Relaxed structures from a DFT study of an O vacancy near the interface of HfO2/SiO2 on Si(110)

They can include metastable forms and reference structures, such as a clean host or a free molecule. Learned potentials proposed many of the starting structures, and made any amorphous part.

A periodic cell (H8Hf68O259Si244, charge +1, net moment 1 μB), relaxed in HSE06:
579
Lattice="10.8885 11.549 0 -10.8885 11.549 0 -0.6497 0.8591 35.8661" pbc="T T T"
Si 2.404 5.868 0.198
Si 2.407 17.424 0.205
Si -2.859 5.996 0.303
Si 1.176 7.917 0.334
Si -4.168 7.972 0.264
Si 6.713 7.974 0.268
Si -8.328 9.867 0.261
Si 2.558 9.861 0.265
Si -2.981 10.039 0.328
Si 7.9 10.04 0.331
Si -2.859 17.553 0.294
Si 1.179 19.474 0.344
Si -4.114 15.516 0.367
Si 6.769 15.514 0.36
Si 1.117 3.95 0.544
Si -4.381 11.93 0.527
Si 6.498 11.934 0.512
Si -2.774 13.598 0.523
Si 8.11 13.597 0.516
Si -8.294 13.692 0.467
Si 2.595 13.694 0.458
Si 1.119 15.502 0.542
Si -9.644 11.777 0.565
Si 1.249 11.776 0.571
Si 3.929 5.966 2.096
Si 3.932 17.517 2.098
Si -5.575 7.909 2.186
Si 5.308 7.908 2.19
Si -6.993 9.799 2.231
Si 3.891 9.798 2.238
Si -1.548 5.981 2.291
Si -0.169 7.921 2.292
Si -1.557 9.859 2.261
Si -5.535 15.618 2.28
Si 5.351 15.616 2.275
Si -1.548 17.53 2.284
Si -0.173 19.473 2.294
Si -1.564 21.408 2.264
Si -1.449 2.097 2.42
Si -0.193 4.056 2.447
Si -5.705 11.757 2.4
Si 5.179 11.757 2.392
Si -1.443 13.647 2.424
Si -6.955 13.728 2.378
Si 3.929 13.728 2.372
Si -0.191 15.607 2.446
Si -0.119 0.171 2.451
Si -0.113 11.72 2.458
Si 2.585 5.986 4.118
Si 2.586 17.537 4.116
Si -2.885 5.995 4.215
Si -4.269 7.894 4.162
Si 1.186 7.891 4.215
Si 6.615 7.893 4.165
Si -8.324 9.793 4.196
Si -2.896 9.81 4.201
Si 2.564 9.793 4.206
Si 7.987 9.811 4.203
Si -4.249 11.735 4.238
Si 6.634 11.735 4.236
Si -4.231 15.619 4.23
Si 6.657 15.619 4.224
Si -2.886 17.544 4.211
Si 1.185 19.442 4.211
Si 1.204 4.086 4.308
Si -9.644 11.732 4.305
Si 1.245 11.732 4.315
Si -8.35 13.705 4.264
Si -2.905 13.668 4.257
Si 2.536 13.706 4.26
Si 7.98 13.667 4.254
Si 1.205 15.638 4.305
Si -1.534 5.984 6.139
Si 3.907 5.974 6.093
Si -5.615 7.888 6.091
Si 5.27 7.887 6.095
Si -6.958 9.81 6.119
Si -1.537 9.807 6.136
Si 3.928 9.81 6.131
Si -5.616 11.746 6.137
Si 5.27 11.746 6.139
Si 3.926 13.683 6.144
Si -5.611 15.607 6.132
Si 5.277 15.608 6.125
Si -1.538 17.533 6.137
Si 3.908 17.525 6.089
Si -0.161 19.44 6.142
Si -1.539 21.357 6.135
Si -1.531 2.125 6.173
Si -0.175 4.062 6.217
Si -0.157 7.891 6.151
Si -0.178 11.738 6.163
Si 10.711 11.739 6.153
Si -6.962 13.682 6.152
Si -1.529 13.676 6.178
Si -0.175 15.614 6.213
Si -2.911 5.978 8.035
Si -4.289 7.883 8.023
Si 6.596 7.885 8.025
Si -8.32 9.818 8.046
Si 7.96 9.804 8.05
Si -9.674 11.74 8.019
Si 1.213 11.739 8.031
Si 6.626 15.596 8.049
Si -2.917 17.527 8.035
Si 1.216 19.447 8.046
Si 1.197 4.044 8.137
Si 2.564 5.959 8.058
Si 1.219 7.899 8.062
Si -2.926 9.803 8.05
Si 2.571 9.819 8.064
Si -4.267 11.748 8.051
Si 6.618 11.747 8.058
Si -8.328 13.676 8.067
Si -2.901 13.674 8.102
Si 2.558 13.676 8.053
Si 7.986 13.674 8.097
Si -4.265 15.594 8.059
Si 1.197 15.595 8.13
Si 2.565 17.51 8.053
Si -1.484 5.991 9.894
Si -5.658 7.88 9.94
Si 5.226 7.878 9.944
Si -0.207 11.719 9.87
Si -1.494 17.539 9.895
Si -0.159 19.46 9.944
Si -0.209 23.272 9.852
Si -1.502 2.116 10.005
Si 3.893 5.926 10.023
Si -0.149 7.91 9.969
Si -6.996 9.819 10.003
Si -1.549 9.806 9.958
Si 3.89 9.818 10.031
Si -5.64 11.744 9.953
Si 5.247 11.745 9.967
Si -7.013 13.678 10.017
Si -1.5 13.663 10.014
Si 3.875 13.677 9.995
Si -5.604 15.572 9.996
Si 5.285 15.568 9.982
Si 3.898 17.473 10.016
Si -1.554 21.36 9.957
Si -0.177 4.063 10.067
Si -0.182 15.613 10.055
Si -9.788 11.725 11.735
Si -2.831 5.989 11.766
Si -4.201 7.876 11.765
Si 6.677 7.868 11.771
Si 1.101 11.718 11.759
Si -4.235 11.753 11.818
Si 6.645 11.76 11.843
Si -8.54 13.709 11.847
Si 2.341 13.703 11.81
Si -4.062 15.568 11.793
Si 6.834 15.561 11.772
Si -2.823 17.539 11.784
Si 1.222 19.406 11.844
Si 1.218 7.854 11.892
Si -8.395 9.835 11.927
Si -2.859 9.814 11.92
Si 8.003 9.815 11.911
Si 2.521 5.928 11.977
Si 2.497 9.83 11.971
Si -2.823 13.599 11.965
Si 8.083 13.598 11.965
Si 2.513 17.474 11.96
Si 1.008 4.06 12.126
Si 1.002 15.598 12.108
Si 3.814 13.874 13.541
Si -5.537 15.647 13.525
Si 5.344 15.64 13.485
Si -5.539 7.997 13.649
Si -5.748 11.978 13.563
Si 5.133 11.97 13.599
Si -7.068 13.886 13.59
Si 5.353 7.993 13.668
Si -6.814 9.923 13.681
Si 4.07 9.91 13.746
Si -0.171 11.726 13.698
Si -0.106 19.32 13.739
Si -0.17 23.24 13.671
Si -1.66 5.972 13.773
Si 4.043 5.995 13.786
Si -0.115 7.738 13.797
Si -1.403 9.678 13.829
Si -1.624 17.524 13.784
Si 4.041 17.545 13.76
Si -1.437 21.216 13.804
Si -1.688 1.884 14.092
Si -0.485 3.984 14.142
Si -1.738 13.418 14.101
Si -0.494 15.497 14.116
O -9.71 11.836 14.66
O 1.135 11.968 14.726
H -5.008 12.202 14.806
H -2.645 6.179 14.872
H 5.839 12.253 14.852
H -2.606 17.743 14.882
O -4.599 8.319 14.965
O 6.316 8.308 14.961
O -7.614 14.32 15.12
O 3.244 14.32 15.057
O 0.808 19.362 15.138
O 0.75 7.655 15.233
O -2.197 9.352 15.248
O -5.283 15.506 15.197
O 5.593 15.489 15.158
O -2.165 20.846 15.247
O 3.476 5.468 15.275
O -7.08 9.734 15.306
O 3.475 17.017 15.254
O 3.797 9.688 15.369
O -2.651 12.971 15.438
O 8.246 13 15.396
O 0.187 15.689 15.638
O 0.156 4.256 15.671
Si -6.81 15.579 15.833
Si 4.06 15.56 15.772
Si -3.666 9.234 15.896
Si 7.25 9.206 15.912
O -4.114 10.774 16.127
O 6.839 10.77 16.085
O 0.415 10.053 16.22
Si -9.695 11.528 16.229
Si 1.165 11.48 16.25
O 0.378 21.69 16.397
Si 0.894 20.162 16.523
Si 0.873 8.549 16.561
Si 7.623 12.097 16.61
Si -3.324 12.103 16.656
Si -7.49 9.919 16.826
Si 3.376 9.878 16.892
O -8.245 11.348 16.903
O 2.612 11.309 16.934
O -10.425 12.701 17.002
O 2.396 20.218 17.121
Si -0.208 4.521 17.207
O 2.363 8.634 17.192
O 0.338 12.469 17.168
Si -0.203 15.944 17.167
O -3.714 8.477 17.325
O 7.165 8.487 17.342
O -1.528 16.867 17.342
O -1.587 5.373 17.413
O 3.979 15.399 17.359
O -6.889 15.483 17.424
O 6.555 12.928 17.525
O -4.397 12.969 17.531
O 8.782 11.599 17.632
O -0.042 19.516 17.643
O -0.121 8.078 17.728
O -2.221 11.562 17.725
O -0.494 3.175 18.047
O 0.96 5.321 18.002
O -6.418 9.919 18.039
O -0.559 14.619 18.012
O 1.005 16.666 17.974
O 4.465 9.913 18.092
Si 0.453 1.929 18.39
Si 0.319 13.365 18.475
O -3.863 17.417 18.64
Si -2.275 17.281 18.689
Si -2.281 5.742 18.797
O -3.884 5.874 18.824
O 1.808 13.729 19.037
O -8.979 13.862 18.999
Hf -4.113 7.936 19.098
Si -4.42 13.344 19.117
Si 6.521 13.292 19.106
O -1.918 18.859 19.111
O -1.974 7.33 19.23
Hf 3.611 15.015 19.233
Hf -4.048 19.476 19.166
Si -0.409 19.504 19.188
Si -0.482 8.044 19.276
Hf -7.281 15.293 19.339
O -3.589 14.686 19.362
O 7.268 14.671 19.379
O -6.159 7.898 19.547
Hf 9.135 11.092 19.484
O -0.123 1.008 19.631
Si 1.195 5.584 19.604
Si -6.791 9.453 19.561
Hf -1.966 11.137 19.618
Si 1.178 16.987 19.559
O 4.762 7.921 19.669
Si 4.218 9.497 19.657
O 4.977 13.464 19.693
O -5.923 13.654 19.74
O 2.783 17.013 19.749
O 2.782 5.616 19.822
O -0.304 12.568 19.776
O 7.711 9.6 19.882
O 0.562 18.45 19.935
O -0.51 20.928 19.947
O 0.493 7.004 20.039
O -3.397 9.549 19.974
O -0.626 9.467 20.023
O -8.3 9.682 20.036
O -3.758 12.127 19.996
O 7.293 12.131 19.986
O -1.921 4.948 20.149
O -1.916 16.551 20.089
O 2.735 9.816 20.163
O 4.955 16.09 20.316
O 0.57 4.361 20.452
O 0.526 15.871 20.506
O -5.898 16.359 20.484
O 5.238 10.135 20.736
O -5.942 10.194 20.708
Hf -3.915 16.104 20.706
Hf -3.961 4.501 20.771
Hf 4.183 17.937 21.042
O -4.207 18.283 21.009
Hf -9.282 13.017 21.051
Hf 1.543 13.013 21.136
O -7.91 14.519 21.13
O 2.969 14.45 21.102
O -4.632 6.485 21.342
Hf 4.484 6.654 21.409
O 9.075 11.219 21.528
Hf 6.937 10.74 21.61
Hf -4.25 10.537 21.7
O -2.152 11.069 21.683
O -7.706 12.044 21.725
O 3.138 12.033 21.844
Hf -0.783 4.494 21.917
Hf -0.792 16.423 21.95
O 3.094 7.978 22.033
O -10.117 11.196 21.986
O 0.688 11.233 22.022
Hf 4.557 13.639 21.992
Hf -6.299 13.672 21.959
O 3.252 19.489 21.976
Hf -8.272 9.998 22.068
O -4.52 14.649 22.067
O 6.364 14.591 22.102
O -1.323 18.873 22.106
Hf 2.536 10.005 22.173
Hf -0.841 20.91 22.206
O -1.841 7.996 22.348
Hf -0.748 9.61 22.342
O -2.748 4.977 22.504
O -2.871 16.601 22.529
O -5.244 12.033 22.64
O 5.662 12.001 22.627
O -3.041 20.714 22.569
O -1.465 2.738 22.691
O -4.44 8.795 22.744
O 3.465 17.089 22.715
O 1.001 2.189 22.807
O 3.372 5.584 22.795
O -1.365 14.623 22.779
Hf -3.185 18.668 22.833
O 0.353 5.703 22.881
O 1.056 13.731 22.906
O 0.675 17.189 22.929
O 1.057 20.319 22.855
Hf -3.366 6.963 22.969
O 1.004 8.806 23.009
O 5.602 7.403 23.108
Hf 10.191 12.342 23.238
Hf 1.792 6.952 23.449
Hf -0.76 12.607 23.412
Hf 1.93 18.581 23.459
O -6.939 10.046 23.688
O -7.13 14.467 23.709
O 3.804 14.473 23.715
O 3.812 10.023 23.784
Hf 7.598 14.347 23.764
Hf -3.311 14.634 23.767
O 8.254 12.401 23.905
O -1.03 21.947 23.874
O -1.152 10.614 23.974
O -2.599 12.78 24.003
O 6.073 16.375 24.393
Hf -5.68 8.576 24.506
O -4.882 16.301 24.483
Hf -6.857 16.414 24.546
Hf 4.106 16.465 24.508
O 6.322 10.107 24.613
Hf 5.002 11.661 24.59
Hf -5.871 11.756 24.622
Hf 4.901 8.487 24.651
O -4.407 10.338 24.741
Hf -8.957 13.862 24.734
O 3.645 18.68 24.682
O -2.426 6.568 24.78
O 3.363 7.107 24.826
O 6.064 13.415 24.807
O -4.843 13.518 24.831
Hf 1.992 13.908 24.784
O -2.506 18.281 24.762
O -10.638 12.66 24.998
O 0.243 12.804 25.106
O 2.105 4.305 25.261
O 0.744 6.787 25.347
O -7.726 12.364 25.27
O 3.184 12.356 25.283
O 2.172 15.892 25.271
O 0.834 18.407 25.344
Hf 8.326 10.516 25.406
O -2.92 3.459 25.626
Hf -2.534 10.568 25.631
O -2.925 15.156 25.7
O -4.825 7.122 26.026
O -1.168 9.15 26.023
O -4.999 18.677 26.027
O -1.141 20.736 26.022
Hf -3.656 5.423 26.054
Hf -1.034 7.275 26.129
Hf -3.704 17.051 26.082
Hf -0.992 18.87 26.097
O -6.207 9.272 26.463
O 8.952 11.999 26.472
O 4.54 9.267 26.613
O 5.311 11.825 26.649
O -1.883 12.1 26.576
O 3.98 17.002 26.62
O 3.918 5.443 26.671
O -5.622 11.88 26.68
Hf 1.79 5.704 26.833
Hf 6.483 13.853 26.768
Hf -4.418 13.957 26.775
Hf 1.826 17.258 26.84
O -9.268 13.636 26.881
O 1.689 13.657 26.94
O 7.397 9.862 27.07
Hf -10.938 12.074 27.061
Hf 0.005 12.154 27.15
O 4.465 14.137 27.23
O -6.452 14.173 27.231
O -3.437 9.931 27.292
O -2.226 17.731 27.335
O -2.25 6.131 27.37
Hf -6.331 7.391 27.357
O -9.089 10.866 27.38
O 1.793 10.88 27.415
Hf -7.609 12.413 27.437
O 6.316 15.782 27.423
Hf 4.484 7.377 27.495
Hf 3.319 12.382 27.451
O -4.63 15.88 27.466
O 2.539 19.156 27.523
O 0.174 4.686 27.579
O 2.482 7.585 27.599
O 0.23 16.242 27.595
Hf 5.768 10.231 27.939
Hf -5.184 10.266 27.922
O -0.05 7.4 27.989
O -0.004 18.946 27.954
Hf 1.149 9.066 28.289
Hf 1.2 20.606 28.258
Hf 4.5 15.783 28.439
O -0.386 1.766 28.487
O 2.477 4.598 28.502
O -0.436 10.504 28.519
O 6.883 13.143 28.532
O -3.99 13.173 28.513
Hf -6.473 15.778 28.466
O 2.56 16.171 28.502
O -0.424 22.013 28.495
O -0.32 13.378 28.583
Hf 1.054 3.077 28.705
Hf 1.143 14.659 28.77
O -5.631 8.577 28.907
O 5.031 17.67 28.947
Hf -1.078 5.692 29.026
O 5.375 8.539 28.96
O -6.589 11.478 29.036
O 4.356 11.468 29.039
Hf -1.049 17.253 28.999
O -5.982 17.66 29.066
O -8.221 13.437 29.274
O 2.712 13.414 29.309
O 8.131 11.309 29.702
O -2.57 16.21 29.733
O -2.603 4.652 29.772
O -2.744 11.34 29.777
Si -1.276 10.703 29.908
Si -1.288 22.216 29.865
Si -3.521 12.737 29.987
Si 7.38 12.71 29.995
O 1.802 8.975 30.075
O 1.814 20.499 30.059
O 0.22 4.353 30.155
O 0.268 15.956 30.17
O -6.169 14.886 30.344
O 4.776 14.866 30.314
O -1.497 9.235 30.445
O -1.577 20.755 30.385
Hf -5.487 7.278 30.583
Hf -6.751 12.734 30.618
Hf 4.178 12.713 30.63
O 8.385 13.773 30.644
O -1.111 18.33 30.647
O -1.138 6.781 30.664
Hf 5.39 7.264 30.672
O -2.525 13.798 30.654
O -3.629 7.689 30.924
O -0.334 11.551 30.898
O -4.827 12.493 30.899
O 6.1 12.462 30.937
O -0.376 23.068 30.881
O -3.624 19.148 31.012
Si -2.674 3.765 31.11
Si -2.675 15.346 31.085
Si -2.071 7.961 31.22
Si -2.064 19.485 31.222
O -6.846 8.411 31.398
O 4.03 8.443 31.417
Si 2.434 8.526 31.514
Si 2.451 20.056 31.498
O 4.911 17.178 31.642
O 0.471 2.34 31.678
Si 0.094 3.919 31.733
O 0.479 13.929 31.676
Si 0.097 15.505 31.739
Si -5.658 15.638 31.743
Si 5.251 15.63 31.718
O -6.023 17.184 31.735
O 1.833 7.083 31.929
O -4.059 15.517 31.888
O 6.839 15.465 31.931
O 1.839 18.622 31.93
O -1.454 4.105 32.141
O -1.458 15.689 32.12
O -7.554 11.818 32.15
O 3.364 11.8 32.16
Si -11.06 12.468 32.157
Si -0.146 12.505 32.17
O -8.857 9.554 32.637
O 1.15 4.696 32.668
O 2.003 9.571 32.652
O 1.145 16.255 32.703
O -1.958 8.301 32.794
O -6.423 14.68 32.828
O 4.447 14.703 32.806
O -1.895 19.886 32.776
O -1.551 12.681 32.942
O 9.317 12.657 32.935
O -9.981 11.815 33.144
Si 1.317 6.233 33.191
Si -8.565 11.051 33.154
Si 2.334 11.063 33.167
O 0.942 11.871 33.162
Si 1.325 17.795 33.207
O -0.161 6.649 33.655
O -0.148 18.214 33.681
Si -1.306 7.672 34.106
Si -1.294 19.246 34.108
Si 4.37 14.636 34.44
O 2.287 6.445 34.489
Si -1.917 12.704 34.51
Si 8.971 12.698 34.508
Si -6.515 14.625 34.459
O 2.302 18.011 34.499
O -8.11 10.928 34.715
O 2.789 10.925 34.727
O -2.433 6.859 34.926
H -5.718 8.792 34.939
H 5.164 8.793 34.943
O -2.721 11.341 34.878
O 8.174 11.335 34.89
O -2.732 14.047 34.926
O 8.157 14.041 34.923
O -8.06 14.632 34.93
O 2.829 14.637 34.922
O 5.132 15.98 34.948
O -2.446 18.442 34.903
O -0.627 8.835 35.005
O -5.84 13.255 35.007
O 5.049 13.265 34.986
O -5.757 15.973 34.964
O -0.625 20.402 35.019
O -0.508 1.242 35.247
H -0.473 4.641 35.269
O -0.517 12.783 35.267
H -0.476 16.198 35.27
